Relaxed structures from a DFT study of one In atom on free-standing monolayer h-BN with a 21.8° tilt boundary of pentagons and heptagons, with B-B bonds

They can include metastable forms and reference structures, such as a clean host or a free molecule. Learned potentials proposed many of the starting structures, and made any amorphous part.

A slab (B48InN48, net moment 1 μB), relaxed in r2SCAN+rVV10:
97
Lattice="13.252 0 0 0 19.331 0 0 0 14" pbc="T T F"
N 3.391 9.646 4.84
N 10.017 9.646 4.822
B 10.88 8.537 4.935
B 4.254 8.537 4.952
N 5.627 8.93 5.004
N 12.253 8.929 4.992
N 5.626 10.358 5.025
N 12.253 10.358 5.014
B 4.253 10.751 4.986
B 10.88 10.75 4.969
N 10.388 7.245 5.148
B 1.997 9.643 5.099
B 8.623 9.643 5.086
N 3.763 7.246 5.17
B 0.019 7.958 5.217
B 6.644 7.958 5.221
N 1.428 8.28 5.236
N 8.055 8.28 5.227
N 3.761 12.036 5.237
N 10.388 12.035 5.217
B 2.337 7.118 5.32
B 8.963 7.118 5.303
N 1.428 11.002 5.272
N 8.054 11.003 5.261
B 0.018 11.323 5.261
B 6.644 11.325 5.262
B 4.737 6.234 5.443
B 11.364 6.235 5.42
N 6.15 6.581 5.408
N 12.776 6.581 5.396
B 2.336 12.161 5.384
B 8.962 12.162 5.364
N 6.149 12.699 5.474
N 12.776 12.698 5.47
B 4.736 13.045 5.517
B 11.363 13.042 5.499
B 0.456 5.507 5.647
B 7.082 5.506 5.648
N 1.868 5.784 5.599
N 8.494 5.782 5.581
N 10.883 4.918 5.738
N 1.867 13.493 5.683
N 8.492 13.495 5.655
B 0.455 13.768 5.731
B 7.08 13.772 5.72
B 2.821 4.715 5.845
B 9.448 4.715 5.815
N 4.257 4.919 5.77
N 4.255 14.358 5.85
N 10.881 14.357 5.822
N 6.614 4.166 5.946
N 13.238 4.167 5.937
B 2.82 14.56 5.927
B 9.445 14.562 5.891
B 5.207 3.855 6.017
B 11.834 3.859 5.988
N 6.613 15.112 6.015
N 13.237 15.109 6.027
B 5.207 15.425 6.085
B 11.831 15.418 6.064
B 7.549 3.115 6.238
N 2.343 3.414 6.213
N 8.97 3.409 6.179
N 8.967 15.871 6.242
N 4.746 2.521 6.333
N 11.367 2.522 6.298
B 0.92 3.117 6.254
N 2.341 15.867 6.287
B 0.92 16.157 6.333
B 7.547 16.168 6.294
N 11.363 16.76 6.343
N 4.747 16.763 6.38
B 5.658 1.382 6.527
B 12.287 1.403 6.52
B 3.317 2.388 6.514
B 9.942 2.392 6.48
B 9.939 16.894 6.524
N 0.43 1.782 6.579
N 7.069 1.768 6.555
B 3.319 16.9 6.554
N 0.425 17.507 6.641
N 7.068 17.521 6.587
B 5.657 17.909 6.553
B 12.274 17.885 6.552
N 5.117 19.312 6.682
N 11.742 19.311 6.721
B 1.429 0.804 6.939
B 8.062 0.812 6.899
B 1.437 18.503 6.928
B 8.061 18.483 6.914
B 3.673 19.317 6.914
B 10.289 19.313 6.927
N 2.843 1.156 6.981
N 9.463 1.16 6.96
N 2.846 18.145 6.98
N 9.462 18.136 6.978
In 0.107 18.878 9.178

A slab (B48InN48, net moment 1 μB), relaxed in r2SCAN+rVV10:
97
Lattice="13.252 0 0 0 19.331 0 0 0 14" pbc="T T F"
N 3.401 9.662 4.843
N 10.026 9.662 4.824
B 4.263 8.555 4.972
B 10.89 8.556 4.952
N 5.636 8.947 5.019
N 12.263 8.947 5.003
N 5.636 10.376 5.021
N 12.263 10.376 5.004
B 4.264 10.769 4.975
B 10.89 10.768 4.955
B 2.006 9.662 5.101
B 8.632 9.662 5.089
N 3.771 7.266 5.204
N 10.397 7.266 5.18
B 0.028 7.979 5.238
B 6.654 7.978 5.243
N 8.064 8.3 5.245
B 0.028 11.344 5.242
B 6.654 11.345 5.25
N 3.772 12.057 5.21
N 10.398 12.057 5.189
B 8.972 7.139 5.332
N 1.437 8.3 5.255
N 1.438 11.023 5.257
N 8.064 11.023 5.251
B 8.973 12.183 5.342
N 6.159 6.602 5.441
N 12.785 6.603 5.432
B 2.346 7.14 5.354
B 2.347 12.184 5.357
N 12.786 12.72 5.438
B 4.746 6.256 5.48
B 11.373 6.258 5.457
N 6.16 12.719 5.452
B 4.747 13.066 5.49
B 11.374 13.065 5.467
N 1.876 5.807 5.643
N 8.502 5.804 5.614
N 1.877 13.516 5.646
N 8.504 13.517 5.631
B 0.465 5.531 5.69
B 7.09 5.527 5.681
B 0.466 13.793 5.693
B 7.091 13.793 5.697
B 9.455 4.737 5.847
N 4.265 4.941 5.809
N 10.891 4.941 5.776
N 4.267 14.38 5.821
N 10.892 14.38 5.791
B 2.829 4.739 5.886
B 2.83 14.584 5.895
B 9.457 14.583 5.867
B 5.216 3.876 6.048
B 11.84 3.881 6.023
N 6.622 4.187 5.976
N 13.246 4.191 5.986
N 6.624 15.133 5.996
N 13.248 15.132 5.985
B 11.844 15.441 6.036
B 5.217 15.445 6.065
N 8.977 3.429 6.203
N 8.98 15.89 6.229
N 11.373 2.542 6.313
B 0.929 3.144 6.3
B 7.556 3.133 6.261
N 2.35 3.434 6.251
N 2.353 15.887 6.258
B 0.93 16.185 6.295
B 7.558 16.186 6.282
N 11.377 16.78 6.336
N 4.756 2.539 6.354
N 4.756 16.781 6.371
B 5.667 1.396 6.54
B 12.284 1.42 6.537
B 3.329 2.404 6.529
B 9.948 2.409 6.495
B 3.326 16.916 6.55
B 9.952 16.911 6.519
B 12.297 17.901 6.543
N 0.435 1.797 6.62
N 7.078 1.783 6.569
N 0.439 17.523 6.607
N 7.079 17.536 6.585
B 5.668 17.923 6.552
N 5.127 19.325 6.687
N 11.752 19.326 6.724
B 1.447 0.805 6.921
B 8.07 0.826 6.908
B 8.071 18.496 6.917
B 3.683 19.322 6.919
B 10.299 19.327 6.931
N 2.855 1.165 6.97
N 9.472 1.173 6.965
N 9.473 18.149 6.983
N 2.853 18.153 7.002
B 1.439 18.505 6.955
In 0.114 0.453 9.176

A slab (B48InN48, net moment 1 μB), relaxed in r2SCAN+rVV10:
97
Lattice="13.252 0 0 0 19.331 0 0 0 14" pbc="T T F"
In 2.325 0.034 5.678
N 10.025 9.661 6.14
N 3.401 9.661 6.153
B 4.264 8.557 6.307
B 10.889 8.556 6.29
N 12.262 8.948 6.332
N 5.637 10.377 6.328
N 12.262 10.377 6.317
B 4.265 10.769 6.274
B 10.889 10.768 6.266
N 5.637 8.949 6.35
B 2.008 9.664 6.423
B 8.634 9.663 6.421
N 3.772 12.058 6.505
N 10.397 12.056 6.506
N 3.772 7.275 6.568
N 10.397 7.274 6.554
B 0.027 7.988 6.593
B 6.655 7.987 6.602
N 1.437 8.308 6.601
N 8.064 8.307 6.602
N 1.438 11.022 6.572
N 8.064 11.022 6.577
B 0.027 11.342 6.562
B 6.655 11.343 6.568
B 2.346 7.153 6.721
B 8.973 7.15 6.714
B 2.347 12.179 6.668
B 8.973 12.18 6.67
N 6.16 6.617 6.826
N 12.784 6.619 6.819
N 6.16 12.717 6.769
N 12.784 12.714 6.769
B 4.748 13.062 6.8
B 11.372 13.06 6.803
B 4.748 6.273 6.865
B 11.372 6.272 6.857
N 1.876 5.827 7.034
N 8.503 5.824 7.027
N 1.876 13.507 6.972
N 8.504 13.51 6.971
B 0.463 13.781 7.036
B 7.093 13.785 7.031
B 7.093 5.549 7.091
B 0.463 5.553 7.094
N 4.268 14.373 7.142
N 10.89 14.369 7.148
N 4.268 4.963 7.211
N 10.89 4.965 7.207
B 2.83 14.57 7.215
B 9.456 14.573 7.221
B 2.83 4.765 7.282
B 9.456 4.76 7.278
N 6.626 15.122 7.338
N 13.244 15.113 7.348
N 6.626 4.213 7.399
N 13.243 4.221 7.408
B 5.223 15.431 7.399
B 11.839 15.43 7.405
B 5.223 3.904 7.46
B 11.839 3.903 7.46
N 2.35 3.458 7.629
N 8.977 3.454 7.638
N 2.35 15.877 7.563
N 8.977 15.878 7.583
B 0.92 16.172 7.633
B 7.56 16.177 7.63
N 11.372 2.564 7.749
B 0.92 3.162 7.692
B 7.56 3.156 7.681
N 4.764 16.771 7.698
N 11.372 16.767 7.707
N 4.764 2.562 7.75
B 3.334 16.899 7.807
B 5.678 1.413 7.919
B 12.283 1.421 7.927
B 3.334 2.433 7.864
B 9.949 2.425 7.909
B 9.949 16.903 7.868
N 0.426 17.507 7.924
N 7.08 17.528 7.928
B 5.677 17.916 7.891
B 12.283 17.907 7.898
N 5.145 -0.002 8.024
N 0.426 1.823 7.969
N 7.081 1.801 7.962
N 11.743 19.329 8.031
B 1.421 0.808 8.137
N 2.845 18.172 8.131
B 1.421 18.52 8.11
N 2.845 1.156 8.171
B 8.074 18.497 8.243
B 3.697 19.329 8.16
B 8.074 0.827 8.26
N 9.47 1.172 8.322
N 9.47 18.151 8.296
B 10.304 19.327 8.252

A slab (B48InN48, net moment 1 μB), relaxed in r2SCAN+rVV10:
97
Lattice="13.252 0 0 0 19.331 0 0 0 14" pbc="T T F"
In 11.255 18.572 5.393
N 3.406 9.662 6.441
N 10.031 9.662 6.437
B 4.269 8.555 6.569
B 10.894 8.556 6.568
N 5.642 8.948 6.618
N 12.267 8.948 6.614
N 5.641 10.377 6.62
N 12.267 10.378 6.606
B 4.269 10.769 6.572
B 10.894 10.77 6.556
B 2.011 9.662 6.696
B 8.637 9.663 6.694
N 3.777 7.266 6.796
N 10.402 7.267 6.796
B 0.033 7.979 6.839
B 6.659 7.978 6.845
N 1.442 8.3 6.848
N 1.442 11.024 6.849
N 8.069 11.026 6.844
B 0.033 11.347 6.833
B 6.659 11.347 6.843
N 3.777 12.058 6.803
N 10.403 12.062 6.773
B 2.351 7.139 6.941
B 8.977 7.139 6.942
N 8.069 8.3 6.852
B 2.351 12.184 6.948
B 8.977 12.188 6.926
N 6.164 6.601 7.039
N 12.79 6.602 7.031
N 6.164 12.723 7.04
N 12.79 12.726 7.018
B 11.378 13.072 7.04
B 4.752 6.255 7.071
B 11.378 6.256 7.063
B 4.752 13.067 7.079
N 1.882 5.804 7.222
N 8.507 5.803 7.221
N 1.881 13.518 7.235
N 8.508 13.524 7.206
B 0.47 5.527 7.274
B 7.095 5.526 7.282
B 0.47 13.798 7.276
B 7.095 13.799 7.28
N 4.271 4.94 7.394
N 10.896 4.938 7.377
N 4.271 14.381 7.411
N 10.897 14.393 7.35
B 9.459 14.593 7.436
B 2.835 4.737 7.461
B 9.46 4.735 7.452
B 2.835 14.582 7.485
B 5.221 3.875 7.64
B 11.847 3.875 7.615
N 0.001 4.184 7.56
N 6.627 4.185 7.576
N 0.001 15.14 7.567
N 6.627 15.137 7.582
B 11.848 15.451 7.596
B 5.221 15.445 7.657
N 2.356 3.429 7.814
N 8.982 3.426 7.806
N 8.981 15.897 7.806
N 4.757 2.539 7.948
N 11.382 2.535 7.911
B 0.936 3.132 7.855
B 7.56 3.129 7.864
N 2.357 15.885 7.857
B 0.938 16.184 7.894
B 7.56 16.192 7.873
N 11.38 16.799 7.881
N 4.757 16.779 7.972
B 5.667 1.398 8.146
B 12.297 1.406 8.113
B 3.329 2.408 8.111
B 9.954 2.404 8.094
B 9.949 16.923 8.094
B 12.311 17.922 8.114
N 0.452 1.781 8.16
N 7.077 1.781 8.181
B 3.331 16.908 8.15
N 0.456 17.528 8.22
N 7.078 17.538 8.195
B 5.668 17.921 8.158
N 11.74 19.326 8.245
N 5.117 19.326 8.292
B 1.446 0.822 8.508
B 8.072 0.823 8.526
B 1.45 18.493 8.542
B 8.073 18.494 8.546
B 3.678 19.325 8.524
B 10.296 19.324 8.504
N 2.844 1.17 8.564
N 9.473 1.171 8.566
N 2.848 18.148 8.602
N 9.474 18.143 8.607

A slab (B48InN48, net moment 1 μB), relaxed in r2SCAN+rVV10:
97
Lattice="13.252 0 0 0 19.331 0 0 0 14" pbc="T T F"
In 0.797 0.041 5.637
N 3.395 9.658 6.18
N 10.018 9.658 6.175
B 4.257 8.554 6.333
B 10.881 8.555 6.33
N 12.255 10.375 6.338
B 4.257 10.768 6.292
B 10.882 10.767 6.285
N 5.63 8.947 6.377
N 12.255 8.947 6.367
B 2.001 9.662 6.441
B 8.625 9.662 6.447
N 5.63 10.375 6.351
N 3.765 12.06 6.504
N 10.389 12.058 6.505
N 3.765 7.269 6.587
N 10.39 7.273 6.596
B 0.021 7.985 6.618
B 6.647 7.983 6.628
N 1.431 8.304 6.62
N 8.056 8.305 6.632
N 1.431 11.025 6.576
N 8.056 11.024 6.587
B 0.021 11.345 6.562
B 6.646 11.346 6.575
B 2.34 7.144 6.733
B 8.965 7.148 6.749
B 2.34 12.187 6.654
B 8.965 12.184 6.666
N 12.778 12.721 6.748
N 6.152 6.61 6.847
N 12.778 6.614 6.843
N 6.152 12.723 6.758
B 4.74 13.071 6.782
B 11.365 13.067 6.783
B 4.74 6.263 6.879
B 11.365 6.269 6.889
N 1.87 13.524 6.926
N 1.87 5.813 7.03
N 8.495 13.518 6.952
B 0.458 13.795 6.99
B 7.084 13.796 7.01
B 0.458 5.543 7.095
B 7.083 5.541 7.112
N 8.495 5.819 7.058
N 4.26 14.388 7.103
N 10.883 14.379 7.117
N 4.26 4.95 7.213
N 10.883 4.96 7.236
B 2.824 14.594 7.162
B 9.448 14.582 7.196
B 2.824 4.744 7.273
B 9.448 4.756 7.31
N 6.616 15.135 7.307
N 13.239 15.133 7.283
N 6.616 4.202 7.411
N 13.239 4.206 7.394
B 5.212 15.449 7.365
B 11.833 15.441 7.364
B 5.212 3.887 7.465
B 11.833 3.897 7.471
N 2.345 15.904 7.506
N 2.345 3.433 7.613
N 8.97 15.887 7.562
B 0.922 16.188 7.556
B 7.549 16.187 7.609
B 0.922 3.148 7.654
B 7.549 3.147 7.703
N 8.97 3.45 7.669
N 4.752 16.782 7.685
N 11.367 16.773 7.688
N 4.751 2.549 7.764
N 11.367 2.559 7.773
B 3.324 16.919 7.844
N 0.431 17.54 7.834
B 5.661 1.403 7.942
B 12.273 1.414 7.913
N 0.431 1.791 7.901
B 3.324 2.41 7.925
B 9.941 2.422 7.943
B 9.941 16.907 7.858
N 7.069 17.535 7.922
B 5.661 17.923 7.896
B 12.272 17.914 7.863
N 7.069 1.792 7.985
N 11.731 19.327 8.035
B 1.453 18.513 8.148
N 5.12 19.326 8.063
B 1.452 0.808 8.182
B 8.063 0.823 8.29
N 2.849 18.147 8.314
N 9.462 18.148 8.305
B 8.063 18.495 8.257
B 3.678 19.323 8.303
B 10.291 19.324 8.271
N 2.849 1.169 8.363
N 9.462 1.169 8.356
